Relaxed point defects in LiSn2Cu3O6 (C2/m)

Each is one defect in a periodic cell, named by the atoms that it adds and removes. Nearby atoms may have rearranged, and its site needn't be the most stable one. Unless it was free, the lattice is the bulk crystal's, which may come from another functional.

Sn in place of one Cu atom (Cu23Li8O48Sn17, charge +1), loosely relaxed in r2SCAN:
96
Lattice="-10.9058 0 0.0276 -5.4529 9.4479 0.0138 3.6564 0 -11.5894" pbc="T T T"
Sn -4.536 1.584 -11.567
Sn -1.813 3.139 -11.573
Sn -7.258 3.18 -11.554
Sn -9.99 7.873 -11.545
O -5.371 0.008 -10.503
O 0.13 0.007 -10.532
O -2.755 1.629 -10.511
O -8.24 1.706 -10.494
O -5.479 3.086 -10.497
O -0.035 3.073 -10.525
O -8.086 4.749 -10.493
O -2.632 4.716 -10.518
O -10.938 6.363 -10.496
O -5.476 6.371 -10.509
O -2.763 7.735 -10.519
O -8.202 7.828 -10.498
Cu -5.456 0.021 -8.666
Cu 0.015 0.028 -8.696
Sn -8.18 0.657 -8.661
Cu -2.709 1.646 -8.678
Cu -5.381 3.106 -8.665
Cu -0.051 3.09 -8.691
Cu -2.708 4.718 -8.679
Cu -8.156 4.826 -8.663
Cu -5.424 6.345 -8.672
Cu -10.911 6.354 -8.659
Cu -2.707 7.405 -8.68
Cu -8.166 7.816 -8.667
O -0.06 0.012 -6.858
O 0.052 3.087 -6.86
O -5.559 0.012 -6.831
O -2.67 1.633 -6.845
O -8.087 1.716 -6.84
O -5.391 3.082 -6.831
O -2.789 4.719 -6.841
O -8.244 4.754 -6.834
O -10.854 6.377 -6.822
O -5.394 6.364 -6.834
O -2.66 7.736 -6.839
O -8.13 7.834 -6.835
Li -3.601 0.006 -5.752
Sn -0.888 1.586 -5.787
Sn -3.611 3.145 -5.786
Sn -9.074 3.181 -5.776
Li -6.349 4.734 -5.771
Sn -9.072 6.32 -5.771
Sn -3.624 6.277 -5.752
Sn -6.343 7.876 -5.788
Sn -6.34 1.598 -5.731
Li -11.801 4.731 -5.739
Sn -11.802 7.866 -5.738
Li -9.102 0.008 -5.465
O -7.197 0.003 -4.707
O -1.711 0.004 -4.737
O -4.549 1.629 -4.72
O -10.006 1.657 -4.71
O -7.292 3.117 -4.709
O -1.831 3.094 -4.734
O -9.907 4.743 -4.713
O -4.458 4.707 -4.717
O -12.736 6.348 -4.682
O -7.287 6.374 -4.729
O -10.014 7.83 -4.709
O -4.562 7.816 -4.72
Cu -4.541 1.647 -2.885
Cu -9.991 1.695 -2.869
Cu -7.279 3.104 -2.87
Cu -1.807 3.109 -2.896
Cu -9.993 4.734 -2.872
Cu -4.537 4.691 -2.883
Cu -7.276 6.37 -2.894
Cu -9.992 7.808 -2.87
Cu -4.543 7.798 -2.885
Cu -12.731 9.443 -2.851
Cu -7.257 9.437 -2.888
Cu -12.713 6.366 -2.847
O -4.533 1.625 -1.051
O -1.791 3.116 -1.058
O -7.25 6.344 -1.061
O -4.519 7.814 -1.051
O -7.371 0.003 -1.03
O -9.979 1.654 -1.029
O -7.251 3.091 -1.033
O -10.079 4.738 -1.032
O -4.622 4.703 -1.049
O -12.701 6.37 -1.012
O -9.974 7.824 -1.031
O -7.338 9.445 -1.047
Li 0.023 0.004 -0.274
Li -5.478 0.001 -0.017
Sn -2.741 1.594 -0.041
Li -8.186 4.727 -0.001
Li -2.731 4.731 0.006
Sn -10.915 6.312 0.029
Sn -5.457 6.277 -0.019
Sn -8.184 7.86 -0.003

One interstitial Li atom (Cu48Li17O96Sn32, charge +1), relaxed in r2SCAN:
193
Lattice="-10.9058 -9.4479 0.0276 10.9058 -9.4479 -0.0276 -9.1093 0 11.6032" pbc="T T T"
Sn 0.002 -15.746 0
Li 2.728 -14.172 -0.008
Sn -5.44 -12.594 0.013
Sn 0.002 -12.598 -0.001
Sn -8.177 -11.013 0.02
Sn -2.718 -11.02 0.007
Sn 2.728 -11.025 -0.007
Sn 8.173 -11.02 -0.021
Li 0 -9.451 0.002
Li -10.906 -9.445 0.03
Sn -8.178 -7.871 0.02
Sn -2.732 -7.876 0.006
Sn 2.728 -7.883 -0.008
Sn 8.188 -7.876 -0.021
Sn -0.01 -6.302 0
Sn 5.466 -6.303 -0.014
Li -2.731 -4.724 0.007
Sn -0.01 -3.146 -0.001
O 1.786 -15.81 1.048
O 1.786 -12.534 1.047
O 4.512 -11.08 1.039
O 7.347 -9.443 1.035
O 4.502 -7.788 1.044
O -0.942 -17.256 1.061
O -3.667 -15.807 1.064
O -6.245 -14.172 1.122
O -0.828 -14.172 1.058
O -3.667 -12.537 1.063
O -6.405 -11.108 1.072
O -0.942 -11.088 1.061
O -9.008 -9.454 1.082
O -3.558 -9.453 1.062
O 1.897 -9.441 1.055
O -6.393 -7.816 1.066
O -0.939 -7.809 1.059
O -3.665 -6.363 1.062
O 1.776 -6.375 1.086
O -6.279 -4.724 1.073
O -0.807 -4.724 1.063
O -3.664 -3.086 1.062
O 1.776 -3.073 1.086
O -0.939 -1.64 1.06
Li 2.744 -4.724 1.303
Cu -0.915 -17.241 2.898
Cu -3.644 -15.809 2.906
Cu -0.917 -14.172 2.894
Cu -3.643 -12.535 2.905
Cu 1.812 -12.516 2.882
Cu -6.367 -11.103 2.915
Cu -0.916 -11.103 2.899
Cu 4.537 -11.095 2.875
Cu -3.633 -9.458 2.898
Cu -9.097 -9.448 2.923
Cu 1.808 -9.448 2.895
Cu 7.273 -9.438 2.87
Cu -6.369 -7.801 2.902
Cu -0.91 -7.806 2.901
Cu 4.54 -7.793 2.887
Cu 1.731 -6.522 2.93
Cu -9.095 -6.38 2.91
Cu -3.636 -6.377 2.898
Cu -6.363 -4.724 2.91
Cu -0.913 -4.724 2.903
Cu -3.636 -3.071 2.898
Cu -0.911 -1.643 2.902
Cu -6.135 -14.172 2.975
Cu -9.175 -12.374 2.958
O -3.718 -18.884 4.732
O -3.615 -15.803 4.744
O -0.999 -14.172 4.73
O -3.615 -12.54 4.744
O 1.843 -12.525 4.717
O -6.339 -11.09 4.75
O -0.888 -11.089 4.736
O 4.564 -11.079 4.71
O -3.718 -9.46 4.732
O 1.724 -9.448 4.733
O -6.342 -7.816 4.738
O -0.882 -7.814 4.739
O 4.567 -7.805 4.722
O -9.063 -6.37 4.745
O -3.606 -6.365 4.733
O 1.832 -6.377 4.749
O -6.443 -4.724 4.749
O -0.997 -4.724 4.737
O -3.606 -3.082 4.733
O -6.426 -14.172 4.781
O -9.074 -12.518 4.776
O -11.788 -11.082 4.767
O -9.181 -9.448 4.761
O -11.793 -7.806 4.763
Sn -4.552 -17.317 5.802
Sn -7.281 -15.749 5.819
Sn -1.828 -15.743 5.794
Li -4.551 -14.172 5.832
Li 0.895 -14.172 5.757
Sn -7.281 -12.595 5.819
Sn -1.828 -12.601 5.794
Sn -10.013 -11.011 5.84
Sn -4.552 -11.026 5.802
Sn 0.896 -11.026 5.785
Li -1.828 -9.452 5.794
Li -12.734 -9.444 5.821
Li -7.281 -9.447 5.808
Li 3.625 -9.448 5.78
Sn -10.01 -7.869 5.813
Sn -4.549 -7.883 5.775
Sn 0.893 -7.884 5.812
Sn -7.28 -6.3 5.796
Sn -1.828 -6.301 5.794
Li -4.547 -4.724 5.79
Li 0.891 -4.724 5.797
Sn -7.28 -3.147 5.796
Sn -1.828 -3.146 5.794
Sn -4.549 -1.564 5.776
O -0.041 -12.54 6.844
O 2.683 -11.092 6.838
O -2.774 -7.813 6.848
O 2.686 -7.817 6.85
O -5.488 -6.376 6.838
O -8.136 -4.724 6.834
O -5.488 -3.072 6.838
O -5.499 -15.818 6.87
O -8.119 -14.171 6.865
O -2.657 -14.172 6.858
O -10.956 -12.53 6.882
O -5.498 -12.526 6.87
O -13.68 -11.082 6.876
O -8.22 -11.079 6.878
O -2.769 -11.089 6.852
O 0.062 -9.459 6.856
O -10.844 -9.436 6.883
O -5.38 -9.446 6.854
O -13.674 -7.807 6.879
O -8.222 -7.804 6.866
O -10.946 -6.355 6.872
O -0.05 -6.365 6.855
O -2.66 -4.723 6.851
O -5.381 -0.001 6.855
Cu -8.419 -4.724 8.641
Cu -8.191 -17.25 8.713
Cu -5.466 -15.828 8.705
Cu -8.198 -14.172 8.704
Cu -2.738 -14.172 8.694
Cu -10.923 -12.518 8.717
Cu -5.466 -12.516 8.705
Cu -0.011 -12.534 8.682
Cu -13.65 -11.09 8.714
Cu -8.191 -11.094 8.713
Cu -2.74 -11.102 8.689
Cu -0.022 -9.458 8.69
Cu -16.369 -9.448 8.72
Cu -10.928 -9.438 8.718
Cu -5.463 -9.448 8.692
Cu -13.645 -7.793 8.716
Cu -8.193 -7.792 8.701
Cu -2.743 -7.806 8.686
Cu -5.386 -6.517 8.657
Cu -10.917 -6.361 8.71
Cu -0.018 -6.377 8.69
Cu -2.747 -4.724 8.685
Cu -5.386 -2.932 8.658
Cu -8.194 -1.655 8.701
Li -6.397 -4.725 10.297
O -8.165 -17.264 10.549
O -5.44 -15.81 10.54
O -8.28 -14.172 10.541
O -5.439 -12.533 10.54
O -8.166 -11.08 10.549
O -2.712 -11.088 10.526
O -0.094 -9.453 10.526
O -5.55 -9.442 10.533
O -8.154 -7.787 10.543
O -2.714 -7.809 10.528
O -5.429 -6.376 10.501
O -8.315 -4.724 10.494
O -2.848 -4.724 10.525
O -5.429 -3.073 10.502
O -8.154 -1.66 10.544
O -10.895 -15.811 10.553
O -10.894 -12.533 10.553
O -13.62 -11.087 10.556
O -16.456 -9.455 10.561
O -11 -9.443 10.553
O -13.617 -7.808 10.554
O -10.891 -6.359 10.552
O -13.731 -4.724 10.558
O -10.891 -3.089 10.551
Li -11.828 -14.172 11.607
Sn -3.655 -12.598 11.588
Li -3.653 -9.451 11.585
Li -14.559 -9.445 11.613
Sn -14.561 -6.298 11.616

Cu in place of one Sn atom (Cu49Li16O96Sn31, charge -2, atomic moments summing to 1 μB), relaxed in r2SCAN:
192
Lattice="-10.9058 -9.4479 0.0276 10.9058 -9.4479 -0.0276 -9.1093 0 11.6032" pbc="T T T"
Li 2.609 -14.256 0.022
Sn -0.02 -12.71 0.024
Sn -5.456 -12.6 0.02
Sn 5.457 -12.594 -0.01
Sn 2.703 -11.052 -0.007
Sn -8.177 -10.996 0.022
Sn -2.714 -11.035 0.007
Sn 8.189 -10.983 -0.019
Li -5.483 -9.434 0.014
Li 5.483 -9.43 -0.012
Sn -5.472 -6.304 0.015
Sn 5.469 -6.311 -0.014
Li 2.735 -4.718 0
Sn 0.004 -3.138 0.002
O -0.888 -17.209 1.014
O -0.929 -11.074 1.041
O 4.503 -11.081 1.044
O 1.885 -9.453 1.044
O 7.383 -9.402 1.029
O 4.498 -7.815 1.05
O 1.78 -6.372 1.049
O 4.613 -4.736 1.047
O -3.69 -15.806 1.081
O 1.863 -15.788 1.078
O -0.947 -14.111 1.106
O -3.692 -12.512 1.078
O 1.79 -12.541 1.071
O -6.401 -11.104 1.091
O -9 -9.464 1.099
O -3.553 -9.448 1.063
O -6.39 -7.825 1.053
O -0.947 -7.806 1.053
O -3.667 -6.363 1.059
O -6.246 -4.714 1.09
O -0.83 -4.724 1.054
O -3.659 -3.06 1.067
O 1.787 -3.086 1.055
O -0.941 -1.646 1.067
Cu -0.867 -17.167 2.834
Cu -3.638 -15.81 2.908
Cu -6.38 -14.177 2.912
Cu -0.967 -14.122 2.903
Cu -9.089 -12.518 2.922
Cu -3.628 -12.531 2.912
Cu 1.819 -12.538 2.9
Cu -6.38 -11.114 2.926
Cu -0.917 -11.112 2.88
Cu 4.533 -11.1 2.881
Cu -9.084 -9.456 2.925
Cu -3.644 -9.453 2.899
Cu 1.795 -9.455 2.879
Cu 7.285 -9.416 2.862
Cu -6.377 -7.79 2.892
Cu -0.921 -7.798 2.89
Cu 4.537 -7.796 2.885
Cu -9.043 -6.389 2.904
Cu -3.643 -6.383 2.897
Cu 1.814 -6.376 2.887
Cu -6.367 -4.724 2.92
Cu -0.924 -4.721 2.889
Cu -3.639 -3.053 2.903
Cu -0.911 -1.649 2.899
O -3.613 -15.8 4.748
O 1.84 -12.539 4.741
O -0.89 -11.092 4.729
O 4.566 -11.082 4.724
O -3.729 -9.455 4.742
O 1.72 -9.446 4.717
O 7.18 -9.444 4.706
O -11.778 -7.789 4.723
O -6.335 -7.807 4.741
O -0.892 -7.811 4.729
O 4.568 -7.808 4.725
O -3.615 -6.366 4.738
O 1.84 -6.358 4.726
O -1.012 -4.722 4.726
O -3.619 -3.078 4.743
O -6.463 -14.173 4.754
O -0.985 -14.163 4.752
O -9.067 -12.54 4.765
O -3.615 -12.542 4.754
O -11.796 -11.081 4.766
O -6.349 -11.096 4.767
O -9.165 -9.458 4.765
O -9.059 -6.357 4.756
O -6.444 -4.718 4.762
Sn -4.551 -17.318 5.799
Sn -7.285 -15.747 5.82
Sn -1.82 -15.746 5.779
Li -4.553 -14.178 5.806
Li 0.898 -14.172 5.778
Sn -7.29 -12.61 5.833
Sn -1.828 -12.599 5.802
Sn -10.011 -11.024 5.819
Sn -4.559 -11.03 5.803
Sn 0.893 -11.019 5.78
Li -7.286 -9.453 5.812
Li -1.829 -9.45 5.791
Li -12.732 -9.441 5.796
Li 3.62 -9.439 5.782
Sn -10.009 -7.872 5.793
Sn -4.557 -7.877 5.798
Sn 0.895 -7.871 5.785
Sn -7.282 -6.299 5.804
Sn -1.832 -6.299 5.793
Li -4.558 -4.722 5.805
Li 0.894 -4.728 5.799
Sn -7.282 -3.146 5.815
Sn -1.834 -3.148 5.791
Sn -4.556 -1.563 5.804
O 2.681 -11.073 6.83
O 0.058 -9.446 6.833
O 2.681 -7.82 6.823
O -0.045 -6.353 6.827
O -2.667 -4.723 6.845
O -5.49 -15.804 6.85
O -8.112 -14.184 6.897
O -2.652 -14.178 6.862
O -10.955 -12.541 6.864
O -5.496 -12.541 6.865
O -0.044 -12.523 6.855
O -13.678 -11.084 6.882
O -8.234 -11.096 6.884
O -2.774 -11.084 6.856
O -5.388 -9.451 6.859
O -16.285 -9.439 6.897
O -10.849 -9.441 6.861
O -13.663 -7.816 6.864
O -8.226 -7.813 6.862
O -2.778 -7.807 6.856
O -10.947 -6.369 6.869
O -5.5 -6.368 6.861
O -8.108 -4.724 6.873
O -5.498 -3.075 6.866
Cu -8.155 -17.298 8.699
Cu -5.46 -15.814 8.691
Cu -2.737 -14.18 8.701
Cu -10.933 -12.527 8.705
Cu -5.461 -12.532 8.704
Cu -0.015 -12.503 8.695
Cu -13.65 -11.099 8.725
Cu -8.22 -11.146 8.728
Cu -2.741 -11.09 8.698
Cu -5.47 -9.459 8.699
Cu -16.373 -9.434 8.746
Cu -10.94 -9.441 8.701
Cu -0.003 -9.441 8.675
Cu -13.638 -7.794 8.705
Cu -8.2 -7.796 8.701
Cu -2.737 -7.791 8.705
Cu -10.921 -6.384 8.707
Cu -5.467 -6.386 8.702
Cu -0.068 -6.354 8.677
Cu -8.19 -4.723 8.71
Cu -2.739 -4.729 8.689
Cu -5.471 -3.058 8.708
Cu -8.193 -1.628 8.699
Cu -8.222 -14.229 8.756
O -8.133 -17.36 10.494
O -5.417 -15.799 10.518
O -10.988 -15.745 10.502
O -10.908 -12.516 10.531
O -5.423 -12.53 10.535
O -2.71 -11.081 10.534
O -5.572 -9.467 10.533
O -11.013 -9.441 10.538
O -0.091 -9.449 10.504
O -13.608 -7.796 10.541
O -8.169 -7.812 10.539
O -2.714 -7.828 10.544
O -10.89 -6.362 10.544
O -5.442 -6.374 10.54
O -8.279 -4.726 10.545
O -2.866 -4.719 10.52
O -5.447 -3.08 10.545
O -8.154 -1.663 10.533
O -8.292 -14.235 10.577
O -13.622 -11.083 10.562
O -8.186 -11.138 10.56
O -16.427 -9.439 10.585
O -13.718 -4.723 10.565
O -10.895 -3.077 10.558
Li -9.089 -18.748 11.569
Cu -9.122 -15.74 11.592
Li -11.737 -14.228 11.608
Li -9.118 -9.502 11.596
Sn -11.842 -7.877 11.603
Sn -6.382 -7.887 11.593
Sn -17.364 -7.828 11.617
Sn -0.842 -7.801 11.558
Sn -9.11 -6.299 11.599
Li -11.843 -4.71 11.605

One Cu vacancy (Cu47Li16O96Sn32, charge -1), relaxed in r2SCAN:
191
Lattice="-10.9058 -9.4479 0.0276 10.9058 -9.4479 -0.0276 -9.1093 0 11.6032" pbc="T T T"
Li -0.002 -18.881 0
Li 2.723 -14.172 -0.005
Sn -8.179 -11.019 0.024
Sn -2.72 -11.019 0.007
Li -0.002 -9.463 0
Sn 2.727 -7.877 -0.004
Sn 8.186 -7.876 -0.021
Sn 0 -6.299 0
Li 2.731 -4.724 -0.007
Sn 0 -3.149 -0.001
Sn -0.012 -15.707 0.051
Li -2.667 -14.172 0.084
Sn -0.012 -12.636 0.051
O 4.513 -11.081 1.038
O 7.346 -9.454 1.034
O 4.509 -7.808 1.047
O 4.623 -4.724 1.042
O -0.942 -17.28 1.062
O -3.678 -15.826 1.067
O 1.807 -15.814 1.066
O -0.832 -14.172 1.052
O -3.678 -12.518 1.067
O 1.807 -12.529 1.066
O -6.397 -11.088 1.074
O -0.942 -11.064 1.062
O -9.008 -9.449 1.082
O -3.56 -9.441 1.061
O 1.897 -9.446 1.054
O -6.393 -7.814 1.066
O -0.944 -7.807 1.059
O -3.67 -6.361 1.065
O 1.784 -6.361 1.053
O -6.279 -4.724 1.074
O -0.829 -4.724 1.061
O -3.67 -3.087 1.065
O 1.784 -3.087 1.052
O -0.944 -1.641 1.059
Cu -0.914 -17.34 2.898
Cu -3.7 -15.867 2.9
Cu -6.358 -14.172 2.91
Cu -9.092 -12.518 2.919
Cu -3.7 -12.476 2.9
Cu 1.871 -12.476 2.895
Cu -6.361 -11.102 2.916
Cu 4.532 -11.102 2.879
Cu -0.914 -11.003 2.898
Cu -3.634 -9.455 2.902
Cu 1.806 -9.455 2.893
Cu -9.1 -9.441 2.921
Cu 7.272 -9.441 2.874
Cu -6.373 -7.794 2.907
Cu -0.914 -7.813 2.898
Cu 4.545 -7.794 2.888
Cu -9.034 -6.42 2.923
Cu -3.642 -6.377 2.904
Cu 1.814 -6.377 2.892
Cu -6.376 -4.724 2.913
Cu -0.914 -4.724 2.898
Cu -3.642 -3.07 2.904
Cu -0.914 -1.635 2.898
O -3.635 -15.814 4.729
O -6.455 -14.172 4.748
O -0.996 -14.172 4.743
O -3.635 -12.529 4.729
O 1.85 -12.517 4.727
O -0.886 -11.064 4.733
O 4.569 -11.088 4.721
O -3.726 -9.447 4.741
O 1.732 -9.442 4.734
O -6.337 -7.808 4.748
O -0.884 -7.806 4.737
O 4.565 -7.814 4.729
O -3.613 -6.361 4.743
O 1.841 -6.361 4.73
O -0.999 -4.724 4.734
O -3.613 -3.087 4.743
O -3.726 -0.001 4.741
O -9.065 -12.535 4.758
O -11.79 -11.089 4.764
O -6.341 -11.081 4.757
O -9.174 -9.454 4.761
O -11.792 -7.832 4.76
O -9.056 -6.378 4.755
O -6.451 -4.724 4.753
Sn -1.817 -15.707 5.744
Li 0.839 -14.172 5.71
Sn -1.817 -12.636 5.744
Sn -4.544 -17.314 5.805
Sn -7.28 -15.746 5.812
Li -10.005 -14.172 5.821
Li -4.552 -14.172 5.8
Sn -7.28 -12.597 5.812
Sn -10.006 -11.025 5.82
Sn -4.545 -11.029 5.805
Sn 0.891 -11.019 5.788
Li -7.281 -9.451 5.814
Li -1.826 -9.463 5.795
Li -12.732 -9.433 5.823
Li 3.624 -9.445 5.786
Sn -10.014 -7.876 5.816
Sn -4.555 -7.877 5.799
Sn 0.899 -7.871 5.793
Sn -7.287 -6.299 5.812
Sn -1.829 -6.299 5.796
Li -4.559 -4.724 5.802
Sn -7.287 -3.148 5.812
Sn -1.829 -3.149 5.796
Sn -4.555 -1.571 5.799
O -2.756 -11.111 6.836
O 2.684 -11.077 6.842
O -0.046 -6.358 6.848
O -5.501 -15.81 6.863
O -8.112 -14.171 6.869
O -2.704 -14.171 6.857
O -10.952 -12.538 6.875
O -5.501 -12.533 6.863
O -0.045 -12.513 6.851
O -13.677 -11.085 6.88
O -8.228 -11.094 6.88
O -10.837 -9.457 6.878
O -5.38 -9.452 6.863
O -16.286 -9.443 6.89
O 0.069 -9.438 6.85
O -13.661 -7.785 6.864
O -8.222 -7.818 6.869
O -2.771 -7.811 6.852
O 2.678 -7.801 6.853
O -10.95 -6.383 6.878
O -5.498 -6.365 6.861
O -8.114 -4.723 6.868
O -2.659 -4.724 6.856
O -5.498 -3.083 6.861
Cu -8.211 -17.22 8.723
Cu -5.469 -15.817 8.699
Cu -8.163 -14.172 8.712
Cu -2.775 -14.172 8.687
Cu -10.925 -12.511 8.715
Cu -5.469 -12.527 8.699
Cu -0.012 -12.511 8.683
Cu -13.646 -11.094 8.719
Cu -8.211 -11.123 8.723
Cu -2.727 -11.123 8.675
Cu -5.469 -9.454 8.699
Cu -16.375 -9.442 8.727
Cu -10.922 -9.448 8.713
Cu -0.016 -9.448 8.685
Cu -13.633 -7.773 8.703
Cu -8.197 -7.801 8.707
Cu -2.74 -7.802 8.691
Cu -10.918 -6.385 8.711
Cu -5.469 -6.38 8.699
Cu -0.019 -6.385 8.688
Cu -8.211 -4.724 8.703
Cu -2.726 -4.724 8.695
Cu -5.469 -3.068 8.699
Cu -8.197 -1.646 8.707
O -10.893 -15.831 10.548
O -5.436 -15.81 10.535
O -8.233 -14.172 10.541
O -10.893 -12.513 10.548
O -5.436 -12.533 10.535
O -2.71 -11.094 10.518
O -5.558 -9.452 10.536
O -0.101 -9.457 10.52
O -11.006 -9.439 10.548
O -13.616 -7.801 10.545
O -8.166 -7.811 10.546
O -2.716 -7.818 10.529
O -5.44 -6.365 10.538
O -8.278 -4.724 10.543
O -2.823 -4.724 10.53
O -5.44 -3.083 10.537
O -8.166 -1.637 10.546
O -8.182 -17.233 10.562
O -13.621 -11.077 10.556
O -8.182 -11.111 10.562
O -16.463 -9.444 10.563
O -10.891 -6.358 10.551
O -13.731 -4.724 10.557
O -10.891 -3.09 10.551
Sn -14.556 -12.596 11.613
Sn -3.658 -12.597 11.586
Sn -6.393 -11.029 11.594
Sn -0.931 -11.025 11.578
Li -3.656 -9.451 11.584
Li -14.562 -9.445 11.612
Sn -17.299 -7.867 11.621
Sn -11.837 -7.871 11.605
Sn -14.564 -6.299 11.614
Sn -3.651 -6.299 11.586
Li -11.838 -4.724 11.605
